Relaxed structures: P-31m Ta2N(0001) on P-3m1 BaMg2Sb2(0001)

3 cells of Ta2N(0001) on 4 of BaMg2Sb2(0001), with [10-10] along [11-20]; the film is strained by +4.5% and +4.5% in the plane and −4.3% along its normal. The learned potential PET-MAD placed the film on the substrate, for up to three pairs of terminations. DFT then relaxed up to 6 Å on each side of the interface, with the rest of the substrate held and the rest of the film rigid, and the same atoms of each slab alone.

The interface (12 Ba, 24 Mg, 27 N, 24 Sb and 54 Ta atoms), relaxed in r2SCAN+rVV10:
141
Lattice="9.5518 0 0 -4.7759 8.2721 0 0 0 50.4" pbc="T T F"
Mg 2.383 1.381 6.826
Mg 7.159 1.381 6.826
Mg -0.004 5.517 6.826
Mg 4.771 5.517 6.826
Sb -0.002 2.758 7.359
Sb 4.774 2.758 7.359
Sb -2.39 6.894 7.359
Sb 2.386 6.894 7.359
Ba 0.001 0.003 9.664
Ba 4.777 0.003 9.664
Ba -2.387 4.139 9.664
Ba 2.389 4.139 9.664
Sb 2.388 1.379 11.846
Sb 7.164 1.379 11.846
Sb 0 5.515 11.846
Sb 4.776 5.515 11.846
Mg 0 2.757 12.724
Mg 4.776 2.757 12.724
Mg -2.388 6.893 12.724
Mg 2.388 6.893 12.724
Mg 2.388 1.379 14.742
Mg 7.164 1.379 14.742
Mg 0 5.515 14.742
Mg 4.776 5.515 14.742
Sb 0 2.757 15.62
Sb 4.776 2.757 15.62
Sb -2.388 6.893 15.62
Sb 2.388 6.893 15.62
Ba 0 0 17.807
Ba 4.776 0 17.807
Ba -2.388 4.136 17.807
Ba 2.388 4.136 17.807
Sb 2.388 1.379 19.995
Sb 7.164 1.379 19.995
Sb 0 5.515 19.995
Sb 4.776 5.515 19.995
Mg 0 2.757 20.873
Mg 4.776 2.757 20.873
Mg -2.388 6.893 20.873
Mg 2.388 6.893 20.873
Mg 2.388 1.379 22.891
Mg 7.164 1.379 22.891
Mg 0 5.515 22.891
Mg 4.776 5.515 22.891
Sb 0 2.757 23.768
Sb 4.776 2.757 23.768
Sb -2.388 6.893 23.768
Sb 2.388 6.893 23.768
Ba 2.452 4.086 25.777
Ba 9.525 0.021 25.95
Ba 4.765 0.143 26.03
Ba 7.019 4.089 26.051
Sb 0.128 5.415 27.566
Sb 2.204 1.103 28.496
Sb 4.897 5.929 28.637
Mg 0.052 2.904 28.683
Mg -1.93 6.663 28.731
Mg 2.218 6.811 28.662
Sb 6.913 1.529 28.754
Mg 4.119 3.191 28.834
Ta 0.25 5.4 30.707
Ta -4.564 8.22 30.837
Ta 1.906 2.701 31.016
Ta -1.236 2.607 31.114
Ta 3.245 5.28 31.054
Ta -2.925 5.481 31.105
Ta 1.618 8.079 31.096
Ta -1.341 8.178 31.058
Ta 5.331 2.465 31.218
N 3.502 7.279 32.118
N 3.518 1.78 32.211
N -1.229 4.546 32.151
Ta 1.955 0.868 33.347
Ta 8.31 0.894 33.278
Ta 3.553 3.622 33.333
Ta 0.398 3.661 33.292
Ta -1.185 6.401 33.284
Ta 5.146 6.379 33.269
Ta 5.095 0.893 33.424
Ta 6.744 3.642 33.36
Ta 2.02 6.425 33.381
N 0.328 1.794 34.513
N 1.952 4.522 34.54
N 5.131 4.557 34.532
N -2.824 7.28 34.507
N 6.74 1.79 34.557
N 0.349 7.278 34.571
Ta -1.232 2.709 35.739
Ta 1.955 2.693 35.721
Ta -2.815 5.47 35.73
Ta 0.354 5.453 35.748
Ta 3.551 5.474 35.733
Ta -4.421 8.216 35.734
Ta -1.242 8.221 35.741
Ta 5.12 2.715 35.762
Ta 1.964 8.216 35.752
N 3.537 1.779 36.922
N -1.238 4.537 36.922
N 3.537 7.294 36.922
Ta 1.937 0.856 38.087
Ta 5.136 0.858 38.09
Ta 8.31 0.87 38.088
Ta 0.361 3.615 38.09
Ta 3.535 3.627 38.088
Ta 6.712 3.613 38.087
Ta -1.241 6.385 38.088
Ta 1.937 6.37 38.087
Ta 5.136 6.373 38.09
N 0.351 1.781 39.271
N 6.722 1.782 39.272
N 1.946 4.539 39.272
N 5.127 4.538 39.271
N -2.83 7.296 39.272
N 0.351 7.295 39.271
Ta -1.236 2.7 40.462
Ta 1.943 2.703 40.459
Ta 5.134 2.702 40.459
Ta -2.833 5.46 40.459
Ta 0.358 5.459 40.459
Ta 3.54 5.458 40.462
Ta -4.418 8.217 40.459
Ta -1.236 8.215 40.462
Ta 1.943 8.218 40.459
N 3.539 1.786 41.646
N -1.237 4.544 41.646
N 3.539 7.301 41.646
Ta 1.875 0.822 42.779
Ta 5.199 0.823 42.782
Ta 8.313 0.944 42.779
Ta 0.423 3.581 42.782
Ta 6.651 3.58 42.779
Ta 3.537 3.701 42.779
Ta 1.875 6.337 42.779
Ta 5.199 6.338 42.782
Ta -1.239 6.458 42.779
N 0.358 1.783 43.629
N 6.723 1.782 43.631
N 1.947 4.54 43.631
N 5.134 4.541 43.629
N -2.828 7.297 43.631
N 0.358 7.298 43.629

The strained slab of P-31m Ta2N(0001) alone (27 N and 54 Ta atoms), relaxed in r2SCAN+rVV10:
81
Lattice="9.5518 0 0 -4.7759 8.2721 0 0 0 25.6" pbc="T T F"
Ta 0.346 0.047 6.468
Ta -1.121 2.614 6.471
Ta 1.815 2.63 6.471
Ta 5.123 2.804 6.469
Ta -2.96 5.392 6.47
Ta 3.66 5.372 6.471
Ta 0.342 5.565 6.468
Ta -1.12 8.13 6.47
Ta 1.814 8.15 6.471
N 3.529 1.767 7.571
N -1.247 4.524 7.57
N 3.528 7.281 7.57
Ta 1.94 0.848 8.74
Ta 8.301 0.84 8.745
Ta 5.121 0.851 8.746
Ta 0.345 3.609 8.745
Ta 3.525 3.597 8.745
Ta 6.715 3.606 8.739
Ta -1.252 6.354 8.746
Ta 1.94 6.363 8.739
Ta 5.12 6.367 8.747
N 0.346 1.77 9.942
N 5.122 4.527 9.942
N 0.346 7.284 9.942
N 6.712 1.771 9.956
N 1.936 4.529 9.956
N -2.84 7.286 9.957
Ta -1.243 2.701 11.158
Ta 1.951 2.683 11.154
Ta 5.113 2.682 11.159
Ta -2.825 5.44 11.154
Ta 0.337 5.438 11.159
Ta 3.532 5.459 11.158
Ta -4.439 8.196 11.16
Ta -1.243 8.216 11.159
Ta 1.951 8.197 11.154
N 3.521 1.773 12.343
N -1.255 4.53 12.343
N 3.521 7.287 12.343
Ta 1.92 0.849 13.507
Ta 5.12 0.852 13.51
Ta 8.294 0.864 13.508
Ta 0.344 3.609 13.51
Ta 3.518 3.621 13.508
Ta 6.696 3.607 13.507
Ta -1.257 6.378 13.508
Ta 1.92 6.364 13.507
Ta 5.12 6.366 13.51
N 0.334 1.774 14.691
N 6.706 1.775 14.693
N 1.93 4.533 14.693
N 5.11 4.532 14.691
N -2.846 7.29 14.693
N 0.335 7.289 14.691
Ta -1.252 2.694 15.883
Ta 1.927 2.696 15.88
Ta 5.117 2.696 15.88
Ta -2.849 5.454 15.88
Ta 0.342 5.453 15.88
Ta 3.524 5.452 15.883
Ta -4.434 8.21 15.88
Ta -1.252 8.209 15.883
Ta 1.927 8.211 15.88
N 3.523 1.78 17.066
N -1.253 4.537 17.066
N 3.523 7.295 17.066
Ta 1.859 0.816 18.2
Ta 5.182 0.817 18.202
Ta 8.297 0.937 18.2
Ta 0.406 3.574 18.202
Ta 6.635 3.573 18.2
Ta 3.521 3.695 18.2
Ta 1.859 6.331 18.2
Ta 5.182 6.332 18.202
Ta -1.255 6.452 18.2
N 0.342 1.777 19.05
N 5.118 4.534 19.05
N 0.342 7.292 19.05
N 6.707 1.776 19.052
N 1.931 4.533 19.052
N -2.845 7.29 19.052

The interface (12 Ba, 24 Mg, 27 N, 24 Sb and 54 Ta atoms), relaxed in r2SCAN+rVV10:
141
Lattice="9.5518 0 0 -4.7759 8.2721 0 0 0 50.4" pbc="T T F"
Mg 2.383 1.381 6.612
Mg 7.159 1.381 6.612
Mg -0.004 5.517 6.612
Mg 4.771 5.517 6.612
Sb -0.002 2.758 7.145
Sb 4.774 2.758 7.145
Sb -2.39 6.894 7.145
Sb 2.386 6.894 7.145
Ba 0.001 0.003 9.45
Ba 4.777 0.003 9.45
Ba -2.387 4.139 9.45
Ba 2.389 4.139 9.45
Sb 2.388 1.379 11.632
Sb 7.164 1.379 11.632
Sb 0 5.515 11.632
Sb 4.776 5.515 11.632
Mg 0 2.757 12.51
Mg 4.776 2.757 12.51
Mg -2.388 6.893 12.51
Mg 2.388 6.893 12.51
Mg 2.388 1.379 14.528
Mg 7.164 1.379 14.528
Mg 0 5.515 14.528
Mg 4.776 5.515 14.528
Sb 0 2.757 15.406
Sb 4.776 2.757 15.406
Sb -2.388 6.893 15.406
Sb 2.388 6.893 15.406
Ba 0 0 17.593
Ba 4.776 0 17.593
Ba -2.388 4.136 17.593
Ba 2.388 4.136 17.593
Sb 2.388 1.379 19.781
Sb 7.164 1.379 19.781
Sb 0 5.515 19.781
Sb 4.776 5.515 19.781
Mg 0 2.757 20.659
Mg 4.776 2.757 20.659
Mg -2.388 6.893 20.659
Mg 2.388 6.893 20.659
Mg 2.388 1.379 22.677
Mg 7.164 1.379 22.677
Mg 0 5.515 22.677
Mg 4.776 5.515 22.677
Sb 0 2.757 23.555
Sb 4.776 2.757 23.555
Sb -2.388 6.893 23.555
Sb 2.388 6.893 23.555
Ba -0.02 8.266 25.61
Ba 2.396 4.274 25.705
Ba -4.743 8.229 25.653
Ba -2.352 4.09 25.914
Sb 2.384 1.579 27.425
Sb 7.141 1.081 27.651
Mg -2.29 7.357 28.499
Sb 5.231 5.388 28.638
Mg -0.086 2.256 28.799
Mg 4.797 2.384 28.771
Sb -0.213 5.376 28.817
Mg 2.553 6.809 28.834
N 7.425 2.703 30.352
N 2.603 5.303 30.406
N -2.159 8.137 30.389
Ta 7.31 0.864 31.128
Ta 1.117 0.798 31.322
Ta 4.117 0.797 31.34
Ta -0.63 3.553 31.295
Ta 2.603 3.566 31.334
Ta 5.914 3.561 31.265
Ta -2.131 6.318 31.273
Ta 1.084 6.28 31.303
Ta 4.097 6.259 31.323
N 1.026 2.631 32.512
N 5.812 5.398 32.459
N 1.027 8.158 32.456
Ta -0.568 1.703 33.595
Ta 2.623 1.695 33.622
Ta 5.821 1.722 33.581
Ta -2.166 4.462 33.602
Ta 1.032 4.466 33.613
Ta 4.197 4.466 33.572
Ta -3.741 7.233 33.588
Ta -0.561 7.225 33.588
Ta 2.623 7.239 33.589
N 4.223 2.634 34.818
N 7.397 2.625 34.801
N -0.564 5.391 34.817
N 2.621 5.395 34.801
N -2.152 8.135 34.808
N 4.21 8.149 34.813
Ta 1.03 0.788 36.024
Ta 4.206 0.798 36.022
Ta 7.403 0.798 36.023
Ta 5.806 3.545 36.024
Ta -0.57 3.555 36.022
Ta 2.627 3.555 36.023
Ta -2.149 6.313 36.023
Ta 1.03 6.303 36.024
Ta 4.206 6.313 36.022
N 1.03 2.631 37.192
N 5.806 5.389 37.192
N 1.03 8.146 37.192
Ta -0.571 1.708 38.356
Ta 2.629 1.71 38.359
Ta 5.803 1.722 38.357
Ta -2.147 4.467 38.359
Ta 1.027 4.479 38.357
Ta 4.205 4.465 38.356
Ta -3.749 7.237 38.357
Ta -0.571 7.222 38.356
Ta 2.629 7.225 38.359
N 4.214 2.633 39.542
N 7.395 2.632 39.541
N -0.562 5.39 39.542
N 2.619 5.389 39.541
N -2.157 8.146 39.541
N 4.214 8.148 39.542
Ta 4.2 0.804 40.748
Ta -0.576 3.561 40.748
Ta 4.2 6.319 40.748
Ta 1.031 0.778 40.752
Ta 7.416 0.801 40.753
Ta 5.806 3.535 40.752
Ta 2.64 3.559 40.753
Ta -2.136 6.316 40.753
Ta 1.031 6.293 40.752
N 1.029 2.634 41.895
N 5.805 5.391 41.895
N 1.029 8.149 41.895
Ta -0.59 1.634 42.999
Ta 2.7 1.727 43.004
Ta 5.749 1.775 43.002
Ta 4.186 4.391 42.999
Ta -2.075 4.485 43.004
Ta 0.973 4.532 43.002
Ta -0.589 7.149 42.999
Ta 2.7 7.242 43.004
Ta -3.803 7.29 43.002
N 4.216 2.634 43.922
N -0.56 5.391 43.922
N 4.216 8.149 43.922

The strained slab of P-31m Ta2N(0001) alone (27 N and 54 Ta atoms), relaxed in r2SCAN+rVV10:
81
Lattice="9.5518 0 0 -4.7759 8.2721 0 0 0 26.88" pbc="T T F"
N 7.437 2.654 6.649
N 2.661 5.411 6.649
N -2.115 8.169 6.649
Ta 1.139 0.769 7.563
Ta 4.188 0.766 7.566
Ta 7.42 0.905 7.558
Ta -0.588 3.524 7.566
Ta 5.915 3.527 7.563
Ta 2.644 3.663 7.558
Ta 1.14 6.284 7.563
Ta 4.188 6.281 7.566
Ta -2.132 6.42 7.558
N 1.067 2.65 8.747
N 5.843 5.408 8.748
N 1.067 8.165 8.748
Ta -0.526 1.742 9.844
Ta 2.666 1.725 9.834
Ta 5.858 1.736 9.842
Ta -2.11 4.482 9.834
Ta 1.082 4.494 9.842
Ta 4.25 4.499 9.844
Ta 2.666 7.24 9.834
Ta -3.693 7.251 9.842
Ta -0.526 7.256 9.844
N 4.253 2.651 11.073
N 7.437 2.654 11.058
N -0.523 5.408 11.073
N 2.661 5.411 11.058
N -2.115 8.168 11.058
N 4.253 8.165 11.073
Ta 1.067 0.808 12.274
Ta 4.243 0.818 12.273
Ta 7.439 0.818 12.273
Ta -0.533 3.575 12.273
Ta 2.664 3.575 12.273
Ta 5.843 3.565 12.274
Ta -2.112 6.333 12.273
Ta 1.067 6.323 12.274
Ta 4.243 6.333 12.273
N 1.067 2.651 13.442
N 5.843 5.409 13.442
N 1.067 8.166 13.442
Ta -0.534 1.728 14.606
Ta 2.666 1.73 14.61
Ta 5.84 1.742 14.607
Ta -2.11 4.487 14.61
Ta 1.064 4.5 14.607
Ta 4.242 4.485 14.606
Ta -0.534 7.242 14.606
Ta 2.666 7.245 14.61
Ta -3.712 7.257 14.607
N 4.251 2.653 15.792
N 7.432 2.652 15.791
N -0.525 5.41 15.792
N 2.656 5.409 15.791
N -2.12 8.167 15.791
N 4.251 8.168 15.792
Ta 1.067 0.798 17.002
Ta 4.237 0.824 16.999
Ta 7.453 0.822 17.003
Ta -0.539 3.582 16.999
Ta 2.677 3.579 17.003
Ta 5.843 3.555 17.002
Ta -2.099 6.336 17.003
Ta 1.068 6.313 17.002
Ta 4.237 6.339 16.999
N 1.066 2.654 18.145
N 5.842 5.412 18.145
N 1.066 8.169 18.145
Ta -0.553 1.654 19.25
Ta 4.223 4.412 19.25
Ta -0.553 7.169 19.25
Ta 2.737 1.747 19.254
Ta 5.786 1.795 19.252
Ta -2.038 4.505 19.254
Ta 1.01 4.552 19.252
Ta -3.766 7.31 19.252
Ta 2.737 7.262 19.254
N 4.253 2.654 20.172
N -0.523 5.411 20.172
N 4.253 8.169 20.172

The interface (12 Ba, 24 Mg, 27 N, 24 Sb and 54 Ta atoms), relaxed in r2SCAN+rVV10:
141
Lattice="9.5518 0 0 -4.7759 8.2721 0 0 0 50.4" pbc="T T F"
Mg 2.383 1.381 6.879
Mg 7.159 1.381 6.879
Mg -0.004 5.517 6.879
Mg 4.771 5.517 6.879
Sb -0.002 2.758 7.412
Sb 4.774 2.758 7.412
Sb -2.39 6.894 7.412
Sb 2.386 6.894 7.412
Ba 0.001 0.003 9.716
Ba 4.777 0.003 9.716
Ba -2.387 4.139 9.716
Ba 2.389 4.139 9.716
Sb 2.388 1.379 11.899
Sb 7.164 1.379 11.899
Sb 0 5.515 11.899
Sb 4.776 5.515 11.899
Mg 0 2.757 12.776
Mg 4.776 2.757 12.776
Mg -2.388 6.893 12.776
Mg 2.388 6.893 12.776
Mg 2.388 1.379 14.795
Mg 7.164 1.379 14.795
Mg 0 5.515 14.795
Mg 4.776 5.515 14.795
Sb 0 2.757 15.672
Sb 4.776 2.757 15.672
Sb -2.388 6.893 15.672
Sb 2.388 6.893 15.672
Ba 0 0 17.86
Ba 4.776 0 17.86
Ba -2.388 4.136 17.86
Ba 2.388 4.136 17.86
Sb 2.388 1.379 20.048
Sb 7.164 1.379 20.048
Sb 0 5.515 20.048
Sb 4.776 5.515 20.048
Mg 0 2.757 20.925
Mg 4.776 2.757 20.925
Mg -2.388 6.893 20.925
Mg 2.388 6.893 20.925
Mg 2.388 1.379 22.944
Mg 7.164 1.379 22.944
Mg 0 5.515 22.944
Mg 4.776 5.515 22.944
Sb 0 2.757 23.821
Sb 4.776 2.757 23.821
Sb -2.388 6.893 23.821
Sb 2.388 6.893 23.821
Ba -2.386 4.134 26.049
Ba 2.39 4.138 25.965
Ba 0.003 8.269 25.989
Ba 4.775 8.267 25.967
Sb 7.176 1.329 28.026
Sb 0.049 5.526 28.027
Sb 4.736 5.535 28.04
Mg 2.391 6.89 28.999
Mg -0.111 2.819 29.178
Mg 4.91 2.818 29.18
Mg -2.377 6.739 29.181
Sb 2.403 1.365 29.26
N -0.755 1.491 30.963
N 5.554 1.492 30.968
N 0.713 4.034 30.962
N 4.083 4.034 30.966
N -3.845 6.846 30.966
N -0.91 6.843 30.968
Ta 0.749 0.417 31.786
Ta 4.054 0.411 31.792
Ta 7.176 0.529 31.768
Ta 2.396 3.269 31.786
Ta 0.736 5.919 31.767
Ta 4.067 5.918 31.767
Ta -0.759 3.189 32.025
Ta 5.555 3.188 32.027
Ta -2.377 5.994 32.027
N 2.398 1.366 33.006
N 2.4 6.88 32.99
N -2.378 4.123 33.198
Ta 0.814 2.28 34.217
Ta 3.98 2.275 34.217
Ta 2.4 5.052 34.173
Ta -2.374 7.814 34.216
Ta 0.817 7.794 34.174
Ta 3.983 7.793 34.174
Ta 7.175 2.272 34.29
Ta -0.774 5.048 34.29
Ta 5.572 5.048 34.29
N -0.775 1.342 35.442
N 5.575 1.345 35.442
N 0.832 4.126 35.442
N 3.967 4.123 35.441
N -3.982 6.901 35.441
N -0.77 6.897 35.443
Ta 0.802 0.442 36.654
Ta 3.997 0.443 36.653
Ta 7.175 0.454 36.653
Ta -0.779 3.2 36.653
Ta 2.399 3.211 36.653
Ta 5.578 3.199 36.654
Ta -2.377 5.968 36.653
Ta 0.802 5.957 36.654
Ta 3.997 5.957 36.653
N 2.399 1.363 37.822
N -2.377 4.121 37.822
N 2.399 6.878 37.822
Ta 0.798 2.288 38.987
Ta 3.998 2.29 38.988
Ta 7.176 2.275 38.99
Ta -0.778 5.047 38.988
Ta 2.4 5.033 38.99
Ta 5.574 5.045 38.987
Ta -2.376 7.79 38.99
Ta 0.798 7.803 38.987
Ta 3.998 7.805 38.988
N -0.784 1.365 40.176
N 5.581 1.367 40.176
N 0.805 4.124 40.176
N 3.992 4.123 40.176
N -3.971 6.881 40.176
N -0.784 6.88 40.176
Ta 0.79 0.437 41.39
Ta 4.005 0.437 41.389
Ta 7.174 0.462 41.384
Ta -0.771 3.195 41.389
Ta 2.398 3.219 41.384
Ta 5.566 3.194 41.39
Ta -2.378 5.977 41.384
Ta 0.79 5.951 41.39
Ta 4.005 5.952 41.389
N 2.398 1.364 42.547
N -2.378 4.121 42.547
N 2.398 6.879 42.547
Ta 7.177 2.205 43.618
Ta 0.747 2.32 43.614
Ta 4.053 2.332 43.616
Ta 2.401 4.963 43.618
Ta -0.723 5.089 43.616
Ta 5.522 5.078 43.614
Ta -2.375 7.72 43.618
Ta 0.747 7.835 43.614
Ta 4.053 7.846 43.616

The strained slab of P-31m Ta2N(0001) alone (27 N and 54 Ta atoms), relaxed in r2SCAN+rVV10:
81
Lattice="9.5518 0 0 -4.7759 8.2721 0 0 0 25.6" pbc="T T F"
N -0.775 1.358 6.45
N 5.592 1.359 6.45
N 0.816 4.117 6.45
N 4.001 4.116 6.45
N -3.96 6.874 6.451
N -0.775 6.873 6.451
Ta 0.747 0.4 7.301
Ta 4.071 0.399 7.304
Ta 7.184 0.521 7.302
Ta -0.705 3.156 7.304
Ta 5.523 3.157 7.301
Ta 2.408 3.278 7.302
Ta 0.747 5.915 7.301
Ta 4.071 5.914 7.304
Ta -2.368 6.035 7.302
N 2.408 1.36 8.51
N -2.368 4.117 8.511
N 2.408 6.875 8.51
Ta 0.821 2.275 9.668
Ta 3.997 2.276 9.668
Ta 7.185 2.283 9.668
Ta -0.779 5.033 9.669
Ta 2.409 5.04 9.668
Ta 5.597 5.033 9.668
Ta -2.367 7.798 9.668
Ta 0.821 7.79 9.668
Ta 3.997 7.79 9.669
N -0.775 1.357 10.879
N 5.594 1.36 10.879
N 0.818 4.117 10.879
N 4.001 4.114 10.879
N -3.958 6.875 10.879
N -0.775 6.872 10.879
Ta 0.812 0.435 12.089
Ta 4.007 0.436 12.087
Ta 7.185 0.447 12.087
Ta -0.769 3.193 12.087
Ta 2.409 3.204 12.087
Ta 5.588 3.193 12.089
Ta -2.367 5.962 12.087
Ta 0.812 5.95 12.089
Ta 4.007 5.951 12.087
N 2.409 1.357 13.257
N -2.367 4.114 13.257
N 2.408 6.872 13.257
Ta 0.808 2.281 14.421
Ta 4.008 2.284 14.422
Ta 7.186 2.269 14.424
Ta -0.768 5.041 14.422
Ta 2.41 5.026 14.424
Ta 5.584 5.039 14.421
Ta -2.366 7.784 14.424
Ta 0.808 7.796 14.421
Ta 4.008 7.798 14.422
N -0.774 1.359 15.611
N 5.59 1.36 15.61
N 0.815 4.117 15.61
N 4.002 4.116 15.611
N -3.961 6.875 15.61
N -0.774 6.874 15.611
Ta 0.8 0.43 16.824
Ta 4.015 0.431 16.824
Ta 7.184 0.455 16.819
Ta -0.761 3.188 16.824
Ta 2.408 3.213 16.819
Ta 5.576 3.187 16.824
Ta 0.8 5.945 16.824
Ta 4.015 5.946 16.824
Ta -2.368 5.97 16.819
N 2.408 1.357 17.982
N -2.368 4.115 17.982
N 2.408 6.872 17.982
Ta 0.756 2.314 19.049
Ta 4.063 2.325 19.05
Ta -0.713 5.082 19.05
Ta 5.532 5.071 19.049
Ta 0.756 7.829 19.049
Ta 4.063 7.84 19.05
Ta 7.187 2.199 19.053
Ta 2.411 4.956 19.053
Ta -2.365 7.713 19.053
